Relaxed structures: InAs0.9375Sb0.0625/In0.5Al0.5As0.9375Sb0.0625 on GaSb(001)

Each layer is strained to the substrate's lattice, and an alloy is one quasirandom cell.

A superlattice of the two layers (Al10As46In38Sb2), relaxed in r2SCAN:
96
Lattice="8.6394 0 0 0 8.6394 0 0 0 35.3599" pbc="T T T"
In 0.022 8.613 0.813
In 0.022 4.348 0.855
In 4.305 4.363 0.886
In 4.306 8.599 0.878
As 6.498 8.61 2.34
As 2.157 4.334 2.399
As 6.489 4.352 2.358
As 2.148 8.627 2.381
In 6.473 2.157 3.831
In 2.17 2.156 3.877
In 2.153 6.485 3.917
In 6.489 6.486 3.904
As 8.629 2.16 5.346
As 4.333 2.159 5.388
As 4.325 6.483 5.416
As 8.637 6.481 5.428
In 4.324 0.008 6.924
In 8.636 0.035 6.891
In 4.324 4.314 6.923
In 8.636 4.286 6.891
As 2.142 0.026 8.415
As 6.497 0.026 8.421
As 2.141 4.294 8.42
As 6.498 4.295 8.425
In 2.066 6.483 9.89
In 6.572 6.483 9.89
In 2.152 2.157 9.978
In 6.485 2.157 9.979
As 8.638 2.148 11.505
As 4.319 2.156 11.489
Sb 4.321 6.483 11.496
As 8.637 6.49 11.512
In 8.634 4.31 13.012
In 8.634 0.008 13.057
In 4.323 0.094 13.106
In 4.323 4.225 13.094
As 2.156 0.024 14.593
As 6.481 0.033 14.61
As 2.138 4.295 14.552
As 6.499 4.287 14.57
In 2.155 2.177 16.111
In 2.181 6.462 16.052
In 6.454 6.462 16.059
In 6.479 2.178 16.153
As 0.001 6.483 17.525
As 0.018 2.156 17.631
As 4.314 6.38 17.611
As 4.296 2.257 17.666
Al 4.301 4.34 19.026
In 0.023 4.356 19.065
In 0.024 8.602 19.08
In 4.297 8.617 19.058
As 6.363 4.33 20.4
As 2.281 4.425 20.485
As 6.476 8.632 20.533
As 2.164 8.536 20.617
Al 2.198 6.441 21.95
In 2.184 2.199 21.955
In 6.446 2.202 21.957
In 6.433 6.439 21.98
As 0.112 6.36 23.312
As 8.636 2.264 23.432
As 4.195 6.475 23.435
As 4.314 2.159 23.503
Al 4.283 4.324 24.735
Al 4.282 8.631 24.743
Al 0.036 4.349 24.755
In 0.039 8.596 24.772
As 6.459 4.411 25.975
As 2.18 4.3 26.095
As 6.348 8.55 26.091
As 2.296 0.019 26.212
Al 2.296 6.443 27.405
Al 6.329 6.442 27.389
Al 2.202 2.196 27.494
In 6.439 2.199 27.483
Sb 8.631 6.485 28.71
As 0.112 2.162 28.824
As 4.315 6.356 28.844
As 4.205 2.273 28.951
Al 4.286 4.341 30.334
In 4.284 8.608 30.3
In 0.048 0.049 30.381
In 0.044 4.277 30.376
As 6.371 4.302 31.692
As 6.465 0.022 31.777
As 2.279 4.422 31.822
As 2.189 8.543 31.908
In 6.463 6.459 33.219
In 2.205 2.184 33.274
In 6.434 2.186 33.266
Al 2.184 6.461 33.258
As 0.098 6.459 34.619
As 8.638 2.18 34.717
As 4.229 6.477 34.664
As 4.322 2.165 34.814
